Relaxed structures from a DFT study of an N vacancy near the interface of Si3N4 on the polar faces of Al0.25Ga0.75N

They can include metastable forms and reference structures, such as a clean host or a free molecule. Learned potentials proposed many of the starting structures, and made any amorphous part.

A periodic cell (Al20Ga55H21N145Si50, charge +1), relaxed in HSE06:
291
Lattice="11.4786 0 0 -0.4415 11.4701 0 -0.3003 -0.2072 23.7841" pbc="T T T"
H 7.326 10.316 0.013
N 10.21 1.2 0.463
N 0.049 6.634 0.525
N 9.185 4.414 0.676
N 7.027 1.968 0.767
N 0.75 3.523 0.815
N 6.121 5.044 0.775
N 2.146 8.895 0.824
N 10.582 9.69 0.811
N 4.323 11.08 0.775
N 1.65 0.419 0.915
N 3.131 5.793 0.923
N 8.327 7.396 0.91
N 5.262 8.045 0.906
N 7.486 10.427 1.002
Ga 8.802 2.494 1.232
Al 0.416 1.681 1.337
Ga 1.802 7.042 1.35
Ga 10.163 7.869 1.33
Al 9.268 10.969 1.315
Ga 6.558 0.269 1.422
Ga 3.367 0.835 1.408
Ga 2.578 4.086 1.376
Ga 10.963 4.888 1.387
Ga 7.881 5.61 1.444
Al 0.855 10.182 1.403
Ga 5.929 3.263 1.461
Al 4.783 6.276 1.452
Ga 7.004 8.64 1.543
Ga 3.917 9.319 1.493
N 0.376 1.752 3.248
N 8.809 2.516 3.237
N 9.246 10.938 3.228
N 3.518 0.974 3.328
N 5.691 3.326 3.349
N 2.607 4.037 3.327
N 10.985 4.847 3.296
N 1.755 7.107 3.342
N 10.124 7.845 3.285
N 0.884 10.082 3.307
N 6.548 0.21 3.361
N 7.848 5.554 3.361
N 4.841 6.332 3.361
N 6.964 8.616 3.447
N 3.914 9.326 3.41
Ga 1.701 0.45 3.907
Ga 10.118 1.24 3.937
Ga 7.034 1.998 3.95
Ga 0.824 3.517 3.939
Ga 9.224 4.288 3.949
Al 3.059 5.824 3.898
Ga 10.568 9.651 3.927
Ga 3.919 2.759 3.972
Al 6.112 5.08 3.981
Ga -0.013 6.609 3.985
Ga 8.353 7.351 3.981
Al 5.232 8.084 4.014
Al 2.155 8.851 3.986
Ga 7.475 10.433 3.971
Ga 4.367 11.146 4.023
N 3.012 5.834 5.821
N 1.716 0.462 5.869
N 10.114 1.228 5.883
N 7.004 1.959 5.899
N 3.913 2.751 5.903
N 0.797 3.544 5.891
N 9.268 4.299 5.891
N 6.123 5.043 5.853
N -0.015 6.559 5.928
N 8.351 7.362 5.91
N 5.206 8.128 5.886
N 2.178 8.849 5.883
N 10.553 9.653 5.872
N 7.437 10.456 5.915
N 4.381 11.133 5.965
Al 6.561 0.21 6.533
Ga 0.403 1.739 6.548
Ga 8.782 2.499 6.516
Ga 5.682 3.261 6.534
Ga 2.584 4.05 6.518
Al 11.002 4.8 6.514
Ga 7.892 5.559 6.499
Ga 4.783 6.32 6.512
Al 1.737 7.09 6.483
Ga 10.131 7.875 6.533
Ga 6.989 8.644 6.507
Al 3.906 9.364 6.517
Ga 0.849 10.145 6.543
Ga 9.227 10.916 6.543
Ga 3.469 0.967 6.56
N 6.546 0.214 8.43
N 11.005 4.787 8.407
N 7.838 5.551 8.428
N 1.739 7.092 8.371
N 6.955 8.625 8.445
N 3.932 9.329 8.404
N 3.435 1.001 8.514
N 0.429 1.699 8.513
N 8.769 2.499 8.45
N 5.641 3.282 8.483
N 2.623 4.005 8.471
N 4.835 6.313 8.466
N 10.118 7.909 8.469
N 0.858 10.19 8.509
N 9.222 10.912 8.489
Ga 9.212 4.309 9.028
Ga -0.027 6.599 9.024
Ga 8.325 7.359 9.017
Al 5.231 8.088 9.028
Ga 10.1 1.233 9.107
Ga 6.991 1.997 9.093
Al 3.908 2.757 9.104
Ga 0.854 3.514 9.129
Al 6.116 5.032 9.051
Ga 3.031 5.812 9.091
Ga 2.164 8.854 9.107
Ga 7.437 10.407 9.087
Ga 4.321 11.131 9.066
Al 1.728 0.452 9.162
Ga 10.571 9.692 9.19
N 9.203 4.311 10.948
N 6.133 4.997 10.942
N -0.013 6.638 10.945
N 8.347 7.38 10.922
N 5.214 8.081 10.914
N 10.076 1.292 11.048
N 3.909 2.764 11.001
N 2.969 5.838 11.036
N 7.435 10.409 11.047
N 4.271 11.044 11.002
N 1.693 0.449 11.081
N 7.043 1.978 11.06
N 0.827 3.494 11.121
N 2.182 8.803 11.073
N 10.563 9.752 11.206
Ga 10.974 4.862 11.527
Ga 6.47 0.165 11.597
Al 0.361 1.705 11.645
Al 8.793 2.576 11.575
Ga 5.675 3.227 11.633
Ga 7.867 5.617 11.579
Ga 4.788 6.267 11.56
Ga 10.102 7.897 11.604
Ga 6.985 8.592 11.566
Al 3.93 9.261 11.602
Ga 3.48 0.964 11.704
Al 1.672 7.069 11.677
Ga 2.609 4.055 11.786
Ga 9.135 11.025 11.755
Ga 0.947 10.115 11.865
H 0.249 1.506 13.224
H 3.702 1.118 13.286
N 6.095 0.024 13.429
N 8.943 2.942 13.38
N 10.796 5.196 13.452
N 8.076 5.764 13.492
N 5.008 6.097 13.458
N 1.385 7.156 13.549
N 9.984 7.81 13.495
N 6.971 8.273 13.452
N 4.051 8.683 13.555
N 5.57 3.137 13.737
N 2.946 4.275 13.665
N 9.018 0.003 13.808
N 1.571 9.833 13.816
H -0.018 4.533 13.878
Si 9.151 4.562 13.926
H 4.258 9.616 13.944
H 6.539 3.393 13.954
Si 8.387 7.406 14.005
Si 5.48 7.609 14.043
Si -0.222 6.837 14.115
Si 4.547 4.649 14.223
H 0.449 2.651 14.311
Si 2.377 8.346 14.316
H 9.316 10.982 14.36
Si 5.613 1.354 14.46
Si 6.954 11.193 14.494
Si 8.84 1.725 14.566
N 0.552 3.39 15.015
Si 2.171 3.906 15.132
Si 0.897 10.607 15.112
N 7.263 1.389 15.158
N 1.528 0.807 15.393
N 10.671 10.656 15.528
N 9.197 4.314 15.593
N 3.366 2.748 15.722
N 8.45 7.853 15.713
N 4.659 0.481 15.777
N 10.098 1.838 15.767
N 5.675 7.657 15.756
N 6.582 10.183 15.797
N -0.399 6.785 15.868
Si 10.61 3.46 16.025
N 4.694 4.839 15.957
N 2.8 8.048 16.012
Si -0.099 0.811 16.135
Si 3.025 1.186 16.155
H 9.029 5.103 16.2
N 1.937 5.251 16.267
Si 7.022 8.589 16.29
Si 9.791 7.579 16.745
Si 4.364 7.933 16.754
N 1.273 10.021 16.751
Si 5.258 10.87 16.779
H 6.401 2.053 16.946
Si 4.529 3.35 16.855
Si 0.476 5.749 17.007
Si 3.431 5.397 17.065
Si -0.378 10.198 17.146
Si 2.499 9.164 17.447
N 4.231 9.581 17.389
N 11.048 4.217 17.471
N 5.683 2.368 17.604
H 6.779 6.052 17.707
N 2.605 1.359 17.808
N 10.284 8.914 17.785
N -0.157 0.313 17.86
N 9.377 6.431 17.942
N 6.82 0.122 18.047
N 4.045 6.705 17.965
N 7.06 8.766 18.01
N 3.496 4.012 18.079
H 2.04 0.623 18.204
N 0.581 6.746 18.444
H 8.733 2.143 18.48
Si 7.907 5.997 18.651
Si 7.347 10.358 18.73
Si 2.666 2.74 18.809
Si 10.034 3.893 18.901
Si 5.896 1.284 19.027
N 9.621 2.21 18.969
N 8.322 4.431 19.205
Si 10.543 6.515 19.224
N 2.095 8.849 19.189
Si 10.338 0.685 19.258
N 8.955 10.671 19.349
Si 10.09 9.299 19.48
Si 6.474 8.125 19.57
Si 4.242 6.283 19.686
N 1.268 3.035 19.814
Si 1.579 7.271 19.784
N 4.963 -0.035 19.851
N 10.899 4.981 19.934
N 3.758 2.32 20.046
N 5.382 4.905 20.1
N 2.534 5.864 20.13
N 7.472 6.862 20.105
N 4.87 7.93 20.136
N 9.875 7.778 20.168
N 6.614 9.755 20.171
N 6.364 2.488 20.258
Si 7.07 4.063 20.302
N 2.117 0.32 20.371
N -0.046 9.891 20.436
Si 1.698 10.065 20.423
Si 1.097 4.663 20.454
Si 3.739 0.748 20.691
Si 4.866 3.356 20.676
Si 4.766 9.749 20.655
Si 1.099 1.603 20.885
N 10.962 0.94 20.983
H -0.405 10.702 20.95
Si 8.67 7.38 21.314
H 0.128 8.23 21.348
N 0.677 7.372 21.401
N 3.125 9.902 21.526
Si 7.245 10.093 21.762
N 8.358 0.277 22.016
N 7.326 4.334 22.045
N 0.751 4.831 22.174
N 9.527 6.037 22.217
N 8.179 8.744 22.18
H 7.549 0.838 22.297
Si 9.795 1.253 22.349
N 5.518 10.157 22.262
N 4.012 0.949 22.392
N 1.615 2.293 22.388
N 10.078 3.035 22.376
N 4.492 3.617 22.359
H 5.421 6.149 22.434
Si -0.183 6.245 22.48
Si 8.941 4.415 22.681
Si 5.749 4.759 22.796
Si 4.041 10.829 22.803
Si 0.327 3.354 22.872
Si 3.334 2.418 22.961
H 1.918 8.678 23.588
H 10.227 9.462 23.573
H 7.974 7.359 23.685
H 4.993 7.893 23.671

A periodic cell (Al20Ga55H21N145Si50, net moment 1 μB), relaxed in HSE06:
291
Lattice="11.4786 0 0 -0.4415 11.4701 0 -0.3003 -0.2072 23.7841" pbc="T T T"
H 7.508 10.202 0.019
N 10.257 1.186 0.449
N 0.053 6.644 0.522
N 9.187 4.412 0.677
N 7.094 1.936 0.765
N 0.714 3.534 0.801
N 6.107 4.975 0.806
N 2.172 8.904 0.831
N 10.636 9.701 0.826
N 4.367 11.049 0.787
N 3.139 5.824 0.945
N 8.345 7.361 0.93
N 5.295 8.021 0.921
N 1.763 0.463 0.975
N 7.551 10.386 1.01
Ga 8.823 2.492 1.239
Al 0.467 1.688 1.326
Ga 2.617 4.063 1.251
Ga 10.179 7.875 1.333
Al 9.315 10.972 1.33
Ga 6.612 0.237 1.388
Ga 5.78 3.094 1.425
Ga 10.963 4.892 1.388
Ga 1.81 7.054 1.35
Al 0.92 10.219 1.415
Ga 3.51 0.914 1.458
Ga 7.857 5.563 1.457
Al 4.803 6.249 1.46
Ga 3.95 9.304 1.495
Ga 7.03 8.614 1.559
N 0.4 1.748 3.248
N 8.842 2.51 3.248
N 9.279 10.937 3.242
N 6.584 0.189 3.349
N 2.637 4.018 3.271
N 11.002 4.847 3.299
N 1.767 7.107 3.347
N 10.142 7.846 3.291
N 0.911 10.079 3.318
N 3.551 0.953 3.396
N 5.732 3.306 3.374
N 7.87 5.544 3.376
N 4.868 6.316 3.371
N 3.941 9.31 3.418
N 6.987 8.604 3.463
Ga 1.733 0.45 3.9
Ga 10.149 1.242 3.939
Ga 7.056 1.988 3.934
Ga 0.864 3.517 3.909
Al 3.075 5.802 3.857
Ga 10.597 9.648 3.928
Ga 3.953 2.76 3.964
Ga 9.246 4.28 3.951
Al 6.134 5.05 3.976
Ga 0.005 6.606 3.982
Ga 8.374 7.338 3.982
Al 5.252 8.066 4.016
Al 2.18 8.846 3.987
Ga 7.503 10.425 3.969
Ga 4.405 11.13 4.029
N 3.025 5.825 5.805
N 1.73 0.457 5.877
N 10.134 1.224 5.89
N 7.025 1.945 5.902
N 3.927 2.751 5.91
N 0.815 3.541 5.879
N 9.285 4.293 5.899
N 6.14 5.037 5.859
N -0.001 6.555 5.931
N 8.37 7.355 5.916
N 5.223 8.119 5.893
N 2.196 8.844 5.888
N 10.572 9.647 5.878
N 7.458 10.448 5.92
N 4.407 11.122 5.979
Al 6.583 0.203 6.534
Ga 3.488 0.962 6.547
Ga 0.423 1.738 6.54
Ga 8.797 2.492 6.512
Ga 5.7 3.251 6.523
Ga 2.6 4.045 6.507
Al 11.02 4.794 6.505
Ga 7.906 5.552 6.496
Ga 4.795 6.307 6.5
Al 1.755 7.081 6.472
Ga 10.147 7.869 6.531
Ga 7.006 8.636 6.503
Al 3.925 9.357 6.516
Ga 0.867 10.143 6.539
Ga 9.246 10.912 6.54
N 6.56 0.21 8.435
N 11.017 4.784 8.405
N 7.849 5.548 8.431
N 1.75 7.087 8.367
N 6.965 8.621 8.447
N 3.942 9.324 8.407
N 3.447 0.998 8.512
N 0.441 1.698 8.514
N 8.78 2.496 8.453
N 5.653 3.277 8.482
N 2.632 4.003 8.469
N 4.843 6.308 8.463
N 10.129 7.906 8.471
N 0.869 10.187 8.512
N 9.234 10.909 8.492
Ga 9.223 4.306 9.021
Al 6.124 5.028 9.043
Ga -0.016 6.596 9.018
Ga 8.334 7.355 9.012
Al 5.24 8.082 9.021
Ga 10.112 1.231 9.103
Ga 7.001 1.994 9.088
Al 3.918 2.754 9.094
Ga 0.865 3.512 9.123
Ga 3.04 5.809 9.085
Ga 2.173 8.85 9.101
Ga 7.448 10.403 9.084
Ga 4.33 11.129 9.058
Al 1.739 0.451 9.155
Ga 10.582 9.689 9.187
N 9.207 4.311 10.945
N 6.136 4.998 10.938
N -0.01 6.638 10.943
N 8.35 7.38 10.92
N 5.217 8.079 10.911
N 10.08 1.292 11.047
N 3.912 2.765 10.996
N 2.971 5.839 11.034
N 7.438 10.408 11.048
N 4.275 11.043 10.999
N 1.698 0.449 11.079
N 7.046 1.978 11.06
N 0.829 3.495 11.119
N 2.184 8.802 11.072
N 10.567 9.752 11.206
Ga 10.977 4.863 11.523
Ga 6.472 0.165 11.594
Al 0.366 1.706 11.64
Al 8.796 2.576 11.57
Ga 5.677 3.228 11.627
Ga 7.869 5.618 11.572
Ga 4.79 6.266 11.555
Ga 10.103 7.897 11.601
Ga 6.986 8.591 11.562
Al 3.931 9.26 11.595
Ga 3.485 0.965 11.697
Al 1.673 7.069 11.675
Ga 2.61 4.055 11.78
Ga 9.138 11.024 11.751
Ga 0.95 10.117 11.861
H 0.254 1.509 13.219
H 3.708 1.127 13.28
N 6.088 0.027 13.426
N 8.937 2.945 13.375
N 10.789 5.2 13.45
N 6.961 8.275 13.449
N 8.069 5.768 13.487
N 5.002 6.1 13.456
N 1.376 7.161 13.548
N 9.974 7.814 13.494
N 4.042 8.686 13.551
N 5.559 3.142 13.736
N 2.934 4.284 13.662
N 9.008 0.007 13.808
N 1.563 9.838 13.816
H -0.027 4.537 13.879
Si 9.143 4.566 13.92
H 4.251 9.619 13.94
H 6.527 3.398 13.956
Si 8.377 7.411 14.004
Si 5.47 7.613 14.041
Si -0.232 6.842 14.115
Si 4.534 4.654 14.221
H 0.44 2.655 14.31
Si 2.367 8.351 14.315
H 9.307 10.989 14.362
Si 5.6 1.357 14.455
Si 6.944 11.199 14.495
Si 8.829 1.73 14.562
N 0.539 3.396 15.013
Si 2.157 3.916 15.131
Si 0.884 10.61 15.112
N 7.252 1.396 15.153
N 1.515 0.81 15.39
N 10.658 10.659 15.523
N 9.184 4.317 15.587
N 3.349 2.756 15.716
N 8.434 7.86 15.711
N 4.644 0.488 15.769
N 10.088 1.843 15.759
N 5.659 7.666 15.754
N 6.568 10.192 15.799
N -0.416 6.791 15.867
Si 10.597 3.464 16.023
N 4.676 4.847 15.955
N 2.786 8.054 16.009
Si -0.112 0.814 16.133
Si 3.011 1.194 16.151
H 9.013 5.105 16.194
N 1.919 5.262 16.264
Si 7.005 8.596 16.293
Si 9.772 7.584 16.746
Si 4.348 7.941 16.754
N 1.255 10.024 16.751
Si 5.239 10.88 16.781
Si 4.509 3.358 16.854
H 6.381 2.058 16.953
Si 0.458 5.756 17.009
Si 3.413 5.406 17.066
Si -0.396 10.204 17.145
N 4.211 9.59 17.385
N 11.028 4.227 17.466
Si 2.48 9.168 17.451
N 5.658 2.376 17.603
H 6.76 6.063 17.704
N 2.596 1.366 17.802
N 10.263 8.921 17.782
N -0.179 0.32 17.853
N 9.355 6.439 17.942
N 4.027 6.715 17.963
N 7.031 8.773 18.011
N 6.782 0.132 18.052
N 3.473 4.019 18.071
H 2.067 0.618 18.221
N 0.557 6.756 18.442
H 8.68 2.163 18.498
Si 7.883 6.008 18.655
Si 7.313 10.367 18.73
Si 2.65 2.746 18.81
N 9.591 2.221 18.939
Si 10.006 3.903 18.895
Si 5.856 1.299 19.04
Si 10.302 0.695 19.244
N 8.298 4.443 19.208
Si 10.52 6.525 19.228
N 2.074 8.856 19.189
N 8.924 10.679 19.334
Si 10.062 9.308 19.478
Si 6.444 8.137 19.578
Si 4.224 6.29 19.692
N 1.241 3.042 19.791
Si 1.558 7.277 19.786
N 4.927 -0.011 19.87
N 10.876 4.988 19.927
N 3.739 2.331 20.047
N 5.359 4.915 20.087
N 2.512 5.869 20.123
N 7.448 6.875 20.106
N 4.841 7.942 20.141
N 9.847 7.788 20.168
N 6.584 9.769 20.17
N 6.342 2.502 20.255
Si 7.045 4.076 20.31
N 2.088 0.333 20.354
N -0.071 9.899 20.429
Si 1.675 10.08 20.421
Si 1.071 4.664 20.451
Si 3.701 0.769 20.727
Si 4.842 3.37 20.688
Si 4.734 9.774 20.666
Si 1.051 1.606 20.86
H -0.432 10.718 20.931
N 10.92 0.939 20.952
Si 8.644 7.39 21.322
H 0.107 8.236 21.346
N 0.654 7.377 21.393
N 3.095 9.929 21.53
Si 7.206 10.113 21.767
N 8.335 0.284 22.031
N 7.306 4.338 22.05
N 0.723 4.83 22.166
N 9.508 6.045 22.217
N 8.143 8.759 22.175
N 5.487 10.186 22.255
H 7.549 0.827 22.405
N 3.939 0.98 22.435
Si 9.78 1.25 22.352
N 1.535 2.276 22.359
N 10.04 3.034 22.357
N 4.472 3.628 22.356
H 5.422 6.133 22.471
Si -0.2 6.249 22.484
Si 8.919 4.414 22.686
Si 5.734 4.737 22.838
Si 4.016 10.861 22.825
Si 0.281 3.349 22.863
Si 3.245 2.488 23.002
H 1.946 8.69 23.596
H 10.291 9.484 23.588
H 7.98 7.303 23.705
H 5.026 7.868 23.687

A periodic cell (Al20Ga55H21N145Si50, charge -1), relaxed in HSE06:
291
Lattice="11.4786 0 0 -0.4415 11.4701 0 -0.3003 -0.2072 23.7841" pbc="T T T"
H 7.673 10.092 0.022
N 10.303 1.175 0.436
N 0.056 6.656 0.518
N 9.185 4.411 0.678
N 7.145 1.908 0.767
N 0.679 3.547 0.79
N 6.09 4.921 0.829
N 2.195 8.919 0.839
N 10.691 9.718 0.84
N 4.409 11.017 0.794
N 8.363 7.335 0.947
N 5.323 8 0.937
N 1.881 0.519 1.041
N 3.14 5.859 0.978
N 7.614 10.346 1.001
Ga 2.631 4.068 1.144
Ga 8.842 2.488 1.244
Al 0.524 1.699 1.319
Ga 10.195 7.887 1.336
Al 9.358 10.978 1.34
Ga 6.661 0.199 1.355
Ga 5.673 2.919 1.425
Ga 10.957 4.9 1.388
Ga 1.813 7.077 1.356
Al 0.989 10.27 1.426
Ga 3.68 1.033 1.502
Ga 7.833 5.527 1.466
Al 4.819 6.226 1.469
Ga 3.98 9.296 1.499
Ga 7.053 8.594 1.57
N 0.419 1.748 3.249
N 2.659 4.007 3.241
N 6.616 0.169 3.338
N 8.868 2.506 3.257
N 11.015 4.851 3.302
N 10.157 7.85 3.296
N 0.936 10.081 3.328
N 9.307 10.938 3.252
N 5.767 3.291 3.406
N 7.887 5.537 3.387
N 4.89 6.304 3.383
N 1.776 7.111 3.357
N 3.964 9.296 3.428
N 3.584 0.935 3.465
N 7.008 8.595 3.475
Al 3.088 5.787 3.823
Ga 1.768 0.456 3.886
Ga 10.176 1.245 3.94
Ga 7.077 1.976 3.924
Ga 0.895 3.519 3.888
Ga 10.625 9.649 3.927
Ga 3.98 2.758 3.962
Ga 9.263 4.274 3.952
Al 6.152 5.027 3.976
Ga 0.018 6.606 3.981
Ga 8.393 7.328 3.981
Al 5.27 8.051 4.019
Al 2.202 8.846 3.989
Ga 7.529 10.417 3.967
Ga 4.436 11.117 4.034
N 3.036 5.821 5.797
N 1.741 0.454 5.884
N 10.151 1.22 5.897
N 7.045 1.932 5.909
N 3.941 2.753 5.924
N 0.83 3.541 5.874
N 9.299 4.288 5.905
N 6.157 5.033 5.869
N 0.011 6.552 5.935
N 8.387 7.349 5.921
N 5.239 8.112 5.9
N 2.213 8.841 5.894
N 10.589 9.643 5.883
N 7.478 10.44 5.926
N 4.432 11.11 5.994
Al 6.602 0.195 6.535
Ga 3.505 0.958 6.531
Ga 0.441 1.738 6.533
Ga 8.811 2.486 6.509
Ga 5.717 3.242 6.513
Ga 2.613 4.044 6.498
Al 11.035 4.789 6.499
Ga 7.92 5.547 6.494
Ga 4.805 6.298 6.49
Al 1.77 7.077 6.463
Ga 10.162 7.867 6.528
Ga 7.022 8.63 6.499
Al 3.942 9.351 6.517
Ga 0.883 10.143 6.535
Ga 9.264 10.909 6.537
N 6.573 0.205 8.441
N 11.026 4.781 8.405
N 7.859 5.546 8.434
N 1.759 7.084 8.365
N 6.976 8.617 8.448
N 3.952 9.319 8.411
N 3.458 0.994 8.511
N 0.451 1.698 8.516
N 8.791 2.494 8.456
N 5.665 3.273 8.483
N 2.641 4.002 8.47
N 4.851 6.304 8.463
N 10.138 7.904 8.474
N 0.879 10.184 8.515
N 9.245 10.906 8.495
Ga 9.233 4.303 9.016
Al 6.133 5.024 9.036
Ga -0.006 6.593 9.012
Ga 8.344 7.353 9.008
Al 5.249 8.077 9.016
Al 1.751 0.449 9.149
Ga 10.123 1.229 9.099
Ga 7.01 1.991 9.084
Al 3.927 2.751 9.084
Ga 0.875 3.51 9.117
Ga 3.049 5.806 9.08
Ga 2.182 8.847 9.096
Ga 7.459 10.399 9.082
Ga 4.34 11.126 9.05
Ga 10.593 9.686 9.183
N 9.211 4.31 10.944
N 6.14 4.997 10.936
N -0.007 6.637 10.942
N 8.354 7.38 10.919
N 5.221 8.077 10.909
N 10.085 1.29 11.047
N 3.916 2.765 10.992
N 2.974 5.839 11.032
N 7.443 10.405 11.049
N 4.279 11.041 10.996
N 1.704 0.449 11.077
N 7.051 1.976 11.06
N 0.833 3.495 11.118
N 2.187 8.8 11.071
N 10.572 9.75 11.207
Ga 10.981 4.862 11.52
Ga 6.476 0.163 11.59
Al 0.372 1.705 11.635
Al 8.8 2.575 11.565
Ga 5.681 3.227 11.621
Ga 7.873 5.617 11.566
Ga 4.794 6.265 11.55
Ga 10.107 7.897 11.599
Ga 6.989 8.589 11.558
Al 3.934 9.258 11.588
Ga 3.492 0.964 11.688
Al 1.675 7.068 11.674
Ga 9.143 11.023 11.747
Ga 2.613 4.055 11.774
Ga 0.954 10.117 11.857
H 0.259 1.512 13.214
H 3.718 1.128 13.275
N 6.083 0.025 13.423
N 8.933 2.946 13.371
N 10.785 5.202 13.448
N 6.955 8.275 13.447
N 8.066 5.77 13.484
N 4.999 6.1 13.453
N 1.369 7.163 13.546
N 9.968 7.816 13.493
N 4.037 8.686 13.547
N 5.552 3.143 13.734
N 2.926 4.288 13.658
N 9 0.009 13.808
N 1.559 9.84 13.815
H -0.033 4.539 13.879
Si 9.139 4.567 13.916
H 4.246 9.619 13.935
H 6.519 3.399 13.957
Si 8.371 7.412 14.003
Si 5.464 7.614 14.039
Si -0.239 6.844 14.114
Si 4.526 4.656 14.218
H 0.432 2.655 14.308
Si 2.361 8.353 14.313
Si 5.589 1.357 14.449
H 9.3 10.992 14.363
Si 6.937 11.201 14.495
Si 8.821 1.732 14.558
N 0.531 3.397 15.01
N 7.243 1.4 15.147
Si 2.148 3.92 15.127
Si 0.875 10.608 15.11
N 1.505 0.809 15.384
N 10.649 10.658 15.518
N 9.173 4.316 15.582
N 10.081 1.844 15.75
N 3.337 2.758 15.708
N 8.422 7.863 15.71
N 4.633 0.488 15.761
N 5.648 7.67 15.751
N 6.558 10.196 15.8
N -0.429 6.793 15.865
Si 10.587 3.465 16.021
N 4.663 4.85 15.951
N 2.775 8.056 16.005
Si -0.122 0.814 16.129
Si 3 1.196 16.145
H 9.002 5.104 16.19
N 1.906 5.266 16.259
Si 6.993 8.599 16.296
Si 9.76 7.585 16.747
N 1.242 10.023 16.748
Si 4.494 3.36 16.85
Si 4.336 7.943 16.753
Si 5.226 10.885 16.782
H 6.368 2.061 16.956
Si 0.444 5.758 17.01
Si 3.4 5.409 17.065
Si -0.409 10.206 17.143
N 4.196 9.594 17.38
N 11.015 4.231 17.46
Si 2.467 9.168 17.452
N 5.64 2.378 17.598
H 6.748 6.068 17.702
N -0.196 0.322 17.845
N 2.588 1.369 17.793
N 10.248 8.924 17.779
N 9.34 6.442 17.942
N 4.014 6.719 17.96
N 7.01 8.776 18.011
N 6.754 0.136 18.054
N 3.456 4.02 18.062
H 2.089 0.611 18.231
N 0.541 6.761 18.439
H 8.628 2.179 18.541
Si 7.866 6.014 18.658
Si 7.288 10.371 18.731
Si 2.641 2.746 18.807
N 9.57 2.227 18.912
Si 9.986 3.909 18.889
Si 5.822 1.307 19.047
Si 10.274 0.699 19.231
N 8.281 4.45 19.21
Si 10.505 6.528 19.231
N 2.058 8.858 19.186
N 8.901 10.682 19.318
Si 10.041 9.312 19.476
Si 6.423 8.144 19.586
Si 4.213 6.29 19.695
N 1.226 3.045 19.773
Si 1.544 7.279 19.786
N 4.899 -0.001 19.876
N 10.86 4.989 19.92
N 3.735 2.33 20.036
N 5.345 4.918 20.071
N 2.497 5.87 20.116
N 7.43 6.881 20.106
N 4.82 7.946 20.142
N 6.33 2.508 20.249
N 9.825 7.793 20.167
N 6.564 9.776 20.171
N 2.067 0.339 20.337
Si 7.029 4.082 20.317
Si 1.054 4.66 20.449
N -0.09 9.902 20.422
Si 1.658 10.088 20.419
Si 4.828 3.376 20.691
Si 4.709 9.79 20.672
Si 3.674 0.777 20.75
Si 1.014 1.605 20.837
N 10.887 0.935 20.925
H -0.451 10.728 20.915
Si 8.625 7.394 21.329
H 0.093 8.236 21.34
N 0.638 7.376 21.384
N 3.071 9.943 21.531
Si 7.173 10.126 21.777
N 8.321 0.285 22.044
N 7.29 4.337 22.052
N 0.702 4.827 22.16
N 9.494 6.047 22.216
N 8.115 8.766 22.173
N 5.46 10.205 22.246
N 1.471 2.259 22.333
N 10.009 3.031 22.342
N 4.458 3.626 22.345
Si 9.77 1.245 22.357
H 7.555 0.817 22.477
N 3.886 0.996 22.458
H 5.416 6.108 22.495
Si -0.212 6.25 22.488
Si 8.9 4.409 22.691
Si 3.994 10.88 22.848
Si 0.243 3.343 22.857
Si 5.718 4.708 22.872
Si 3.173 2.534 23.023
H 1.972 8.705 23.604
H 10.357 9.509 23.603
H 7.99 7.261 23.722
H 5.052 7.844 23.702
